Relaxed structures from a DFT study of C at the coincidence interface of Rh(111) with Ti-terminated TiN(111)

They can include metastable forms and reference structures, such as a clean host or a free molecule. Learned potentials proposed many of the starting structures, and made any amorphous part.

A slab (CN39Rh96Ti52, net moment 9.3 μB), relaxed in r2SCAN with the first 42 atoms held:
188
Lattice="10.7495 0 0 -5.3747 9.3093 0 0 0 33.36" pbc="T T F"
N -0.822 3.368 12.535
N 2.042 4.051 12.544
N -2.903 5.515 12.544
N -0.008 6.21 12.513
N 2.861 6.926 12.535
N -2.062 8.337 12.535
N 0.837 9.066 12.544
N 9.095 0.505 12.559
N 1.25 1.18 12.559
N 4.157 1.887 12.59
N 7.029 2.67 12.59
N 4.915 4.766 12.59
N 5.756 7.637 12.559
Ti 10.742 0.004 13.714
Ti 2.906 0.68 13.732
Ti 5.868 1.401 13.734
Ti 8.7 2.19 13.732
Ti 0.792 2.842 13.739
Ti 3.639 3.526 13.734
Ti 6.594 4.394 13.734
Ti -1.244 5.057 13.727
Ti 1.609 5.716 13.727
Ti 4.495 6.453 13.732
Ti -3.324 7.202 13.739
Ti -0.388 7.858 13.727
Ti 2.509 8.586 13.739
Rh -0.04 1.537 15.825
Rh -0.008 6.21 15.833
Rh 4.056 8.519 15.825
Rh -4.039 8.576 15.825
Rh 8.003 1.464 15.874
Rh 2.625 1.646 15.874
Rh -1.332 3.81 15.857
Rh 1.386 3.95 15.861
Rh -2.662 6.133 15.861
Rh 5.472 6.212 15.874
Rh 2.733 6.264 15.857
Rh 1.253 8.548 15.861
Rh -1.425 8.557 15.857
Rh 5.28 1.582 15.988
Rh 6.731 3.795 15.988
Rh 4.089 3.945 15.988
C 4.126 8.114 5.28
Ti 4.52 6.522 6.437
Ti 2.548 8.578 6.435
Ti 5.309 9.26 6.431
Ti 2.884 0.715 6.505
Ti 5.785 1.439 6.51
Ti 8.674 2.149 6.521
Ti 0.813 2.865 6.501
Ti 3.709 3.588 6.51
Ti 6.606 4.305 6.506
Ti -1.249 5.014 6.492
Ti 1.649 5.734 6.519
Ti -3.319 7.165 6.52
Ti -0.419 7.879 6.501
N 4.546 0.244 7.628
N 7.44 0.973 7.631
N -0.432 1.68 7.627
N 2.472 2.384 7.627
N 5.363 3.112 7.631
N 8.258 3.822 7.625
N 0.408 4.537 7.621
N 3.287 5.254 7.631
N 6.2 5.978 7.628
N -1.664 6.689 7.621
N 1.235 7.394 7.625
N -3.724 8.823 7.627
N 4.124 8.121 7.774
Ti 1.22 1.182 8.816
Ti 4.129 1.913 8.848
Ti -0.841 3.354 8.841
Ti 2.052 4.047 8.843
Ti 4.946 4.794 8.825
Ti -2.898 5.498 8.841
Ti -0.011 6.203 8.835
Ti -2.06 8.359 8.843
Ti 0.841 9.071 8.817
Ti 9.082 0.499 8.855
Ti 7.014 2.644 8.852
Ti 2.876 6.911 8.856
Ti 5.793 7.639 8.854
N 10.743 0.006 10.102
N 2.888 0.715 10.095
N 5.783 1.439 10.103
N 8.675 2.163 10.102
N 0.824 2.861 10.092
N 3.715 3.582 10.103
N 6.599 4.304 10.105
N -1.249 5.017 10.094
N 1.643 5.729 10.092
N 4.534 6.446 10.104
N -3.316 7.16 10.096
N -0.418 7.883 10.087
N 2.47 8.605 10.1
Ti -0.405 1.68 11.342
Ti 4.117 8.126 11.34
Ti -3.726 8.827 11.342
Ti 4.553 0.238 11.357
Ti 7.443 0.972 11.36
Ti 2.476 2.372 11.357
Ti 5.365 3.109 11.384
Ti 8.262 3.834 11.359
Ti 0.414 4.542 11.351
Ti 3.29 5.246 11.36
Ti 6.174 5.972 11.36
Ti -1.667 6.681 11.35
Ti 1.226 7.415 11.351
Rh 1.329 0.796 18.114
Rh 6.672 0.759 18.148
Rh 9.39 0.765 18.114
Rh 0.009 3.123 18.119
Rh 2.682 3.153 18.147
Rh -1.328 5.418 18.137
Rh 6.751 5.411 18.148
Rh 1.34 5.462 18.137
Rh -2.689 7.741 18.119
Rh -0.032 7.752 18.137
Rh 2.659 7.769 18.119
Rh 5.386 7.762 18.114
Rh 3.984 0.775 18.155
Rh 5.368 3.108 18.191
Rh 8.081 3.075 18.155
Rh 4.04 5.474 18.155
Rh 2.665 0 20.32
Rh 5.35 0.003 20.332
Rh 8.053 0.007 20.318
Rh 10.743 0.005 20.309
Rh -1.338 2.321 20.32
Rh 1.341 2.333 20.318
Rh 4.016 2.336 20.34
Rh 6.713 2.322 20.34
Rh 8.067 4.644 20.332
Rh 0.004 4.656 20.323
Rh 2.689 4.676 20.331
Rh 5.376 4.664 20.34
Rh -1.357 6.979 20.323
Rh 1.335 6.997 20.323
Rh 4.028 7.002 20.32
Rh 6.712 6.983 20.318
Rh -0.002 1.554 22.526
Rh 2.679 1.553 22.529
Rh 5.369 1.554 22.532
Rh 8.063 1.553 22.529
Rh -1.343 3.881 22.524
Rh 1.34 3.884 22.523
Rh 4.026 3.886 22.532
Rh 6.717 3.883 22.532
Rh -2.691 6.21 22.523
Rh -0.004 6.211 22.52
Rh 2.683 6.216 22.524
Rh 5.371 6.216 22.529
Rh -4.038 8.537 22.526
Rh -1.352 8.536 22.524
Rh 1.339 8.538 22.523
Rh 4.028 8.541 22.526
Rh 1.336 0.779 24.71
Rh 4.023 0.779 24.706
Rh 6.712 0.78 24.705
Rh 9.401 0.78 24.709
Rh -0.004 3.107 24.705
Rh 2.68 3.108 24.705
Rh 5.369 3.108 24.707
Rh 8.058 3.106 24.706
Rh -1.349 5.433 24.703
Rh 1.338 5.436 24.703
Rh 4.025 5.437 24.706
Rh 6.712 5.436 24.705
Rh -2.695 7.761 24.706
Rh -0.008 7.762 24.703
Rh 2.68 7.764 24.705
Rh 5.368 7.763 24.71
Rh -0.002 0.005 26.864
Rh 2.686 0.003 26.862
Rh 5.372 0.004 26.859
Rh 8.059 0.006 26.862
Rh -1.344 2.333 26.861
Rh 1.344 2.332 26.862
Rh 4.03 2.33 26.861
Rh 6.717 2.332 26.861
Rh -2.689 4.659 26.859
Rh -0.001 4.659 26.858
Rh 2.685 4.66 26.859
Rh 5.372 4.659 26.861
Rh -1.346 6.985 26.858
Rh 1.341 6.987 26.858
Rh 4.028 6.987 26.862
Rh 6.715 6.985 26.861

A slab (CN39Rh96Ti52, net moment 9.9 μB), relaxed in r2SCAN with the first 42 atoms held:
188
Lattice="10.7495 0 0 -5.3747 9.3093 0 0 0 33.36" pbc="T T F"
N -0.822 3.368 12.535
N 2.042 4.051 12.544
N -2.903 5.515 12.544
N -0.008 6.21 12.513
N 2.861 6.926 12.535
N -2.062 8.337 12.535
N 0.837 9.066 12.544
N 9.095 0.505 12.559
N 1.25 1.18 12.559
N 4.157 1.887 12.59
N 7.029 2.67 12.59
N 4.915 4.766 12.59
N 5.756 7.637 12.559
Ti 10.742 0.004 13.714
Ti 2.906 0.68 13.732
Ti 5.868 1.401 13.734
Ti 8.7 2.19 13.732
Ti 0.792 2.842 13.739
Ti 3.639 3.526 13.734
Ti 6.594 4.394 13.734
Ti -1.244 5.057 13.727
Ti 1.609 5.716 13.727
Ti 4.495 6.453 13.732
Ti -3.324 7.202 13.739
Ti -0.388 7.858 13.727
Ti 2.509 8.586 13.739
Rh -0.04 1.537 15.825
Rh -0.008 6.21 15.833
Rh 4.056 8.519 15.825
Rh -4.039 8.576 15.825
Rh 8.003 1.464 15.874
Rh 2.625 1.646 15.874
Rh -1.332 3.81 15.857
Rh 1.386 3.95 15.861
Rh -2.662 6.133 15.861
Rh 5.472 6.212 15.874
Rh 2.733 6.264 15.857
Rh 1.253 8.548 15.861
Rh -1.425 8.557 15.857
Rh 5.28 1.582 15.988
Rh 6.731 3.795 15.988
Rh 4.089 3.945 15.988
Ti 10.741 0.005 6.501
Ti 2.886 0.721 6.505
Ti 5.779 1.438 6.509
Ti 8.673 2.153 6.505
Ti 0.819 2.868 6.503
Ti 3.713 3.585 6.509
Ti 6.606 4.3 6.509
Ti -1.249 5.016 6.504
Ti 1.647 5.734 6.504
Ti 4.54 6.449 6.505
Ti -3.317 7.165 6.503
Ti -0.423 7.883 6.504
Ti 2.472 8.599 6.504
N 4.54 0.244 7.634
N 7.434 0.962 7.633
N -0.42 1.676 7.63
N 2.475 2.39 7.633
N 5.367 3.107 7.637
N 8.26 3.824 7.634
N 0.407 4.538 7.63
N 3.3 5.255 7.634
N 6.191 5.971 7.633
N -1.664 6.688 7.63
N 1.233 7.406 7.63
N 4.125 8.121 7.63
N -3.729 8.835 7.63
Ti 9.088 0.484 8.842
Ti 1.235 1.196 8.842
Ti -0.837 3.348 8.843
Ti 2.059 4.058 8.843
Ti -2.905 5.497 8.843
Ti -0.008 6.211 8.838
Ti 2.886 6.925 8.843
Ti 5.778 7.642 8.842
Ti -2.073 8.36 8.843
Ti 0.823 9.077 8.843
Ti 4.13 1.913 8.852
Ti 7.02 2.633 8.852
Ti 4.951 4.776 8.851
N 10.742 0.004 10.096
N 2.889 0.716 10.098
N 5.783 1.44 10.106
N 8.677 2.158 10.098
N 0.825 2.866 10.093
N 3.715 3.581 10.106
N 6.603 4.301 10.106
N -1.249 5.017 10.089
N 1.646 5.733 10.089
N 4.534 6.449 10.098
N -3.321 7.162 10.093
N -0.421 7.882 10.089
N 2.472 8.604 10.093
Ti -0.411 1.68 11.343
Ti 4.117 8.126 11.343
Ti -3.729 8.825 11.342
Ti 4.551 0.237 11.361
Ti 7.446 0.971 11.359
Ti 2.477 2.375 11.359
Ti 5.367 3.107 11.387
Ti 8.26 3.836 11.361
Ti 0.413 4.539 11.352
Ti 3.289 5.249 11.361
Ti 6.177 5.977 11.359
Ti -1.665 6.681 11.352
Ti 1.229 7.411 11.352
Rh 1.328 0.796 18.112
Rh 6.672 0.759 18.149
Rh 9.39 0.766 18.113
Rh 0.009 3.124 18.118
Rh 2.682 3.154 18.148
Rh -1.327 5.419 18.141
Rh 6.75 5.411 18.149
Rh 1.339 5.463 18.14
Rh -2.689 7.74 18.118
Rh -0.032 7.751 18.141
Rh 2.659 7.769 18.118
Rh 5.385 7.763 18.113
Rh 3.984 0.775 18.155
Rh 5.368 3.108 18.19
Rh 8.08 3.076 18.155
Rh 4.039 5.473 18.155
Rh 2.664 0.002 20.32
Rh 5.35 0.008 20.333
Rh 8.054 0.009 20.317
Rh 10.743 0.005 20.308
Rh -1.339 2.319 20.319
Rh 1.342 2.332 20.317
Rh 4.017 2.336 20.342
Rh 6.713 2.324 20.341
Rh 8.063 4.643 20.333
Rh 0.004 4.654 20.324
Rh 2.692 4.674 20.332
Rh 5.376 4.664 20.342
Rh -1.36 6.981 20.324
Rh 1.336 6.998 20.324
Rh 4.03 7.003 20.319
Rh 6.709 6.984 20.317
Rh 5.369 1.549 22.532
Rh -0.002 1.554 22.527
Rh 2.678 1.554 22.531
Rh 8.063 1.554 22.53
Rh -1.338 3.882 22.518
Rh 1.335 3.885 22.517
Rh 4.021 3.889 22.532
Rh 6.721 3.886 22.532
Rh -2.688 6.215 22.517
Rh -0.004 6.212 22.526
Rh 2.68 6.221 22.518
Rh 5.37 6.217 22.531
Rh -4.038 8.538 22.528
Rh -1.355 8.531 22.517
Rh 1.341 8.534 22.518
Rh 4.028 8.541 22.527
Rh 1.34 0.782 24.71
Rh 4.03 0.786 24.71
Rh 6.706 0.788 24.71
Rh 9.398 0.783 24.71
Rh -0.004 3.105 24.704
Rh 2.69 3.11 24.71
Rh 5.37 3.109 24.691
Rh 8.049 3.111 24.709
Rh -1.352 5.433 24.696
Rh 1.342 5.435 24.696
Rh 4.028 5.429 24.709
Rh 6.711 5.428 24.709
Rh -2.698 7.763 24.704
Rh -0.008 7.767 24.696
Rh 2.683 7.768 24.704
Rh 5.368 7.76 24.71
Rh -0.002 0.006 26.863
Rh -1.327 2.333 26.87
Rh 1.327 2.334 26.87
Rh 3.959 2.292 26.934
Rh 6.788 2.292 26.935
Rh -2.638 4.689 26.851
Rh 0 4.661 26.853
Rh 2.636 4.691 26.85
Rh 5.374 4.743 26.934
Rh -4.025 7.003 26.871
Rh -1.346 6.986 26.854
Rh 1.339 6.988 26.854
Rh 4.019 7.003 26.87
Rh -2.697 9.299 26.87
Rh -0.003 9.256 26.85
Rh 2.694 9.301 26.871
C 5.374 3.11 27.864

A slab (CN39Rh96Ti52, net moment 8.4 μB), relaxed in r2SCAN with the first 42 atoms held:
188
Lattice="10.7495 0 0 -5.3747 9.3093 0 0 0 33.36" pbc="T T F"
N -0.822 3.368 12.535
N 2.042 4.051 12.544
N -2.903 5.515 12.544
N -0.008 6.21 12.513
N 2.861 6.926 12.535
N -2.062 8.337 12.535
N 0.837 9.066 12.544
N 9.095 0.505 12.559
N 1.25 1.18 12.559
N 4.157 1.887 12.59
N 7.029 2.67 12.59
N 4.915 4.766 12.59
N 5.756 7.637 12.559
Ti 10.742 0.004 13.714
Ti 2.906 0.68 13.732
Ti 5.868 1.401 13.734
Ti 8.7 2.19 13.732
Ti 0.792 2.842 13.739
Ti 3.639 3.526 13.734
Ti 6.594 4.394 13.734
Ti -1.244 5.057 13.727
Ti 1.609 5.716 13.727
Ti 4.495 6.453 13.732
Ti -3.324 7.202 13.739
Ti -0.388 7.858 13.727
Ti 2.509 8.586 13.739
Rh -0.04 1.537 15.825
Rh -0.008 6.21 15.833
Rh 4.056 8.519 15.825
Rh -4.039 8.576 15.825
Rh 8.003 1.464 15.874
Rh 2.625 1.646 15.874
Rh -1.332 3.81 15.857
Rh 1.386 3.95 15.861
Rh -2.662 6.133 15.861
Rh 5.472 6.212 15.874
Rh 2.733 6.264 15.857
Rh 1.253 8.548 15.861
Rh -1.425 8.557 15.857
Rh 5.28 1.582 15.988
Rh 6.731 3.795 15.988
Rh 4.089 3.945 15.988
Ti 10.741 0.005 6.501
Ti 2.886 0.722 6.504
Ti 5.779 1.438 6.508
Ti 8.673 2.153 6.504
Ti 0.819 2.868 6.503
Ti 3.713 3.585 6.508
Ti 6.606 4.3 6.508
Ti -1.249 5.016 6.503
Ti 1.647 5.734 6.504
Ti 4.54 6.449 6.504
Ti -3.317 7.165 6.503
Ti -0.423 7.883 6.504
Ti 2.472 8.599 6.503
N 4.54 0.244 7.634
N 7.434 0.962 7.633
N -0.42 1.676 7.63
N 2.475 2.39 7.633
N 5.367 3.107 7.637
N 8.26 3.824 7.634
N 0.407 4.538 7.63
N 3.3 5.255 7.633
N 6.191 5.971 7.633
N -1.664 6.688 7.63
N 1.233 7.406 7.63
N 4.125 8.121 7.63
N -3.729 8.835 7.63
Ti 9.088 0.485 8.842
Ti 1.235 1.196 8.842
Ti -0.837 3.348 8.843
Ti 2.059 4.058 8.843
Ti -2.905 5.497 8.843
Ti -0.008 6.211 8.838
Ti 2.886 6.925 8.843
Ti 5.778 7.642 8.842
Ti -2.073 8.36 8.843
Ti 0.823 9.077 8.843
Ti 4.13 1.913 8.851
Ti 7.02 2.633 8.851
Ti 4.951 4.776 8.851
N 10.742 0.004 10.096
N 2.889 0.716 10.098
N 5.783 1.44 10.106
N 8.677 2.158 10.098
N 0.825 2.866 10.093
N 3.715 3.581 10.106
N 6.603 4.301 10.106
N -1.249 5.017 10.089
N 1.646 5.733 10.089
N 4.534 6.449 10.098
N -3.321 7.162 10.093
N -0.421 7.882 10.089
N 2.472 8.604 10.093
Ti -0.411 1.68 11.343
Ti 4.117 8.126 11.343
Ti -3.729 8.825 11.343
Ti 4.551 0.238 11.36
Ti 7.446 0.971 11.36
Ti 2.477 2.375 11.36
Ti 5.367 3.108 11.387
Ti 8.26 3.836 11.361
Ti 0.413 4.54 11.352
Ti 3.289 5.249 11.361
Ti 6.177 5.977 11.359
Ti -1.665 6.681 11.352
Ti 1.229 7.411 11.352
Rh 1.327 0.796 18.113
Rh 6.671 0.759 18.148
Rh 9.389 0.765 18.113
Rh 0.009 3.125 18.122
Rh 2.682 3.153 18.148
Rh -1.328 5.418 18.14
Rh 6.75 5.411 18.147
Rh 1.338 5.461 18.141
Rh -2.69 7.741 18.118
Rh -0.033 7.752 18.138
Rh 2.658 7.769 18.117
Rh 5.384 7.762 18.113
Rh 3.984 0.776 18.155
Rh 5.367 3.107 18.191
Rh 8.079 3.075 18.155
Rh 4.038 5.473 18.154
Rh 2.665 0 20.319
Rh 5.349 0.007 20.335
Rh 8.052 0.007 20.317
Rh 10.743 0.004 20.307
Rh 1.344 2.327 20.319
Rh 4.019 2.334 20.343
Rh 6.71 2.321 20.343
Rh 9.405 2.315 20.32
Rh 8.058 4.643 20.332
Rh 0.003 4.656 20.322
Rh 2.696 4.674 20.331
Rh 5.375 4.665 20.339
Rh -1.362 6.986 20.323
Rh 1.336 7.004 20.322
Rh 4.028 7.003 20.318
Rh 6.71 6.983 20.316
Rh -0.002 1.554 22.524
Rh 2.678 1.557 22.533
Rh 5.368 1.554 22.542
Rh 8.063 1.557 22.532
Rh -1.337 3.885 22.503
Rh 1.334 3.888 22.504
Rh 4.022 3.885 22.536
Rh 6.72 3.882 22.536
Rh -2.692 6.21 22.521
Rh -0.005 6.203 22.499
Rh 2.683 6.216 22.523
Rh 5.37 6.215 22.528
Rh -4.037 8.538 22.524
Rh -1.35 8.534 22.528
Rh 1.335 8.536 22.526
Rh 4.026 8.541 22.525
Rh 1.34 0.783 24.706
Rh 4.029 0.782 24.716
Rh 6.706 0.784 24.714
Rh 9.396 0.784 24.707
Rh -0.005 3.111 24.694
Rh 2.684 3.105 24.709
Rh 5.368 3.101 24.717
Rh 8.054 3.104 24.707
Rh -1.347 5.431 24.691
Rh 1.334 5.435 24.691
Rh 4.023 5.432 24.702
Rh 6.713 5.43 24.703
Rh -2.689 7.762 24.701
Rh -0.008 7.766 24.705
Rh 2.674 7.768 24.703
Rh 5.368 7.764 24.697
Rh -0.001 4.66 26.845
Rh -0.003 0.007 26.858
Rh -1.335 2.332 26.858
Rh 1.333 2.333 26.858
Rh -2.684 4.67 26.856
Rh 2.679 4.668 26.855
Rh 5.371 4.723 26.86
Rh -4.033 6.986 26.855
Rh -1.352 6.976 26.853
Rh 1.345 6.979 26.855
Rh 4.024 6.986 26.855
Rh -2.744 9.282 26.86
Rh 2.738 9.284 26.861
Rh 3.942 2.383 26.992
Rh 6.806 2.386 26.988
Rh -0.005 9.212 26.987
C 5.378 1.556 27.862

A slab (CN39Rh96Ti52, net moment 13.5 μB), relaxed in r2SCAN with the first 42 atoms held:
188
Lattice="10.7495 0 0 -5.3747 9.3093 0 0 0 33.36" pbc="T T F"
N -0.822 3.368 12.535
N 2.042 4.051 12.544
N -2.903 5.515 12.544
N -0.008 6.21 12.513
N 2.861 6.926 12.535
N -2.062 8.337 12.535
N 0.837 9.066 12.544
N 9.095 0.505 12.559
N 1.25 1.18 12.559
N 4.157 1.887 12.59
N 7.029 2.67 12.59
N 4.915 4.766 12.59
N 5.756 7.637 12.559
Ti 10.742 0.004 13.714
Ti 2.906 0.68 13.732
Ti 5.868 1.401 13.734
Ti 8.7 2.19 13.732
Ti 0.792 2.842 13.739
Ti 3.639 3.526 13.734
Ti 6.594 4.394 13.734
Ti -1.244 5.057 13.727
Ti 1.609 5.716 13.727
Ti 4.495 6.453 13.732
Ti -3.324 7.202 13.739
Ti -0.388 7.858 13.727
Ti 2.509 8.586 13.739
Rh -0.04 1.537 15.825
Rh -0.008 6.21 15.833
Rh 4.056 8.519 15.825
Rh -4.039 8.576 15.825
Rh 8.003 1.464 15.874
Rh 2.625 1.646 15.874
Rh -1.332 3.81 15.857
Rh 1.386 3.95 15.861
Rh -2.662 6.133 15.861
Rh 5.472 6.212 15.874
Rh 2.733 6.264 15.857
Rh 1.253 8.548 15.861
Rh -1.425 8.557 15.857
Rh 5.28 1.582 15.988
Rh 6.731 3.795 15.988
Rh 4.089 3.945 15.988
Ti 10.741 0.005 6.5
Ti 2.886 0.721 6.504
Ti 5.779 1.438 6.508
Ti 8.673 2.153 6.504
Ti 0.819 2.868 6.503
Ti 3.713 3.585 6.508
Ti 6.606 4.3 6.508
Ti -1.249 5.016 6.503
Ti 1.647 5.734 6.503
Ti 4.54 6.449 6.504
Ti -3.317 7.165 6.503
Ti -0.423 7.883 6.503
Ti 2.472 8.599 6.503
N 4.541 0.244 7.633
N 7.434 0.962 7.633
N -0.42 1.676 7.63
N 2.475 2.39 7.633
N 5.367 3.108 7.637
N 8.26 3.824 7.633
N 0.407 4.538 7.629
N 3.3 5.255 7.633
N 6.191 5.971 7.633
N -1.664 6.688 7.629
N 1.233 7.406 7.629
N 4.125 8.121 7.63
N -3.729 8.835 7.63
Ti 9.088 0.485 8.842
Ti 1.235 1.196 8.842
Ti -0.837 3.348 8.843
Ti 2.059 4.058 8.843
Ti -2.905 5.497 8.843
Ti -0.008 6.211 8.838
Ti 2.886 6.924 8.842
Ti 5.778 7.642 8.842
Ti -2.073 8.36 8.843
Ti 0.823 9.077 8.843
Ti 4.13 1.913 8.851
Ti 7.02 2.633 8.851
Ti 4.951 4.776 8.851
N 10.742 0.004 10.096
N 2.889 0.716 10.098
N 5.783 1.44 10.106
N 8.677 2.158 10.098
N 0.825 2.866 10.093
N 3.715 3.581 10.106
N 6.603 4.301 10.106
N -1.249 5.017 10.088
N 1.646 5.733 10.088
N 4.534 6.449 10.098
N -3.321 7.162 10.093
N -0.421 7.882 10.088
N 2.472 8.604 10.093
Ti -0.411 1.68 11.343
Ti 4.117 8.126 11.343
Ti -3.729 8.825 11.343
Ti 4.551 0.238 11.36
Ti 7.446 0.971 11.36
Ti 2.477 2.375 11.359
Ti 5.367 3.108 11.387
Ti 8.26 3.836 11.36
Ti 0.413 4.539 11.351
Ti 3.289 5.249 11.361
Ti 6.177 5.977 11.359
Ti -1.665 6.681 11.351
Ti 1.229 7.411 11.351
Rh 1.328 0.796 18.115
Rh 6.674 0.76 18.15
Rh 9.391 0.766 18.116
Rh 0.009 3.122 18.121
Rh 2.682 3.154 18.148
Rh -1.328 5.417 18.139
Rh 6.75 5.411 18.149
Rh 1.34 5.462 18.137
Rh -2.689 7.74 18.118
Rh -0.032 7.751 18.136
Rh 2.66 7.769 18.119
Rh 5.385 7.762 18.115
Rh 3.984 0.775 18.154
Rh 5.368 3.108 18.191
Rh 8.081 3.076 18.157
Rh 4.04 5.473 18.155
Rh 2.665 0.001 20.317
Rh 5.352 0.004 20.328
Rh 8.052 0.006 20.32
Rh 10.743 0.003 20.311
Rh -1.338 2.321 20.324
Rh 1.342 2.333 20.32
Rh 4.016 2.338 20.339
Rh 6.711 2.323 20.343
Rh 8.065 4.645 20.334
Rh 0.005 4.657 20.325
Rh 2.689 4.676 20.333
Rh 5.375 4.665 20.343
Rh -1.358 6.978 20.319
Rh 1.336 6.996 20.321
Rh 4.028 7.001 20.323
Rh 6.71 6.982 20.317
Rh -0.005 1.555 22.528
Rh 2.671 1.553 22.525
Rh 5.377 1.553 22.529
Rh 8.066 1.555 22.53
Rh -1.344 3.877 22.526
Rh 1.343 3.885 22.524
Rh 4.026 3.886 22.533
Rh 6.715 3.884 22.533
Rh -2.687 6.203 22.52
Rh -0.009 6.204 22.515
Rh 2.683 6.216 22.525
Rh 5.37 6.216 22.53
Rh -4.041 8.544 22.522
Rh -1.352 8.536 22.492
Rh 1.343 8.546 22.519
Rh 4.028 8.539 22.527
Rh 1.32 0.789 24.72
Rh 4.023 0.829 24.688
Rh 6.731 0.79 24.717
Rh 9.401 0.782 24.712
Rh -0.005 3.107 24.707
Rh 2.68 3.108 24.715
Rh 5.37 3.108 24.718
Rh 8.06 3.106 24.708
Rh -1.348 5.414 24.714
Rh 1.338 5.436 24.713
Rh 4.026 5.437 24.706
Rh 6.714 5.435 24.716
Rh -2.736 7.737 24.687
Rh 0.035 7.738 24.683
Rh 2.681 7.765 24.716
Rh 5.368 7.764 24.721
C -1.347 8.536 25.98
Rh 8.078 0.001 26.872
Rh 10.732 0.002 26.875
Rh -1.345 2.333 26.869
Rh 1.339 2.349 26.872
Rh 4.03 2.381 26.895
Rh 6.722 2.351 26.872
Rh 0.013 4.647 26.868
Rh 8.049 4.646 26.87
Rh 2.687 4.66 26.871
Rh 5.373 4.661 26.872
Rh 1.384 6.963 26.891
Rh 4.028 6.987 26.873
Rh 6.675 6.963 26.895
Rh 2.6 0.056 27.04
Rh 5.46 0.055 27.037
Rh -1.344 6.884 27.038
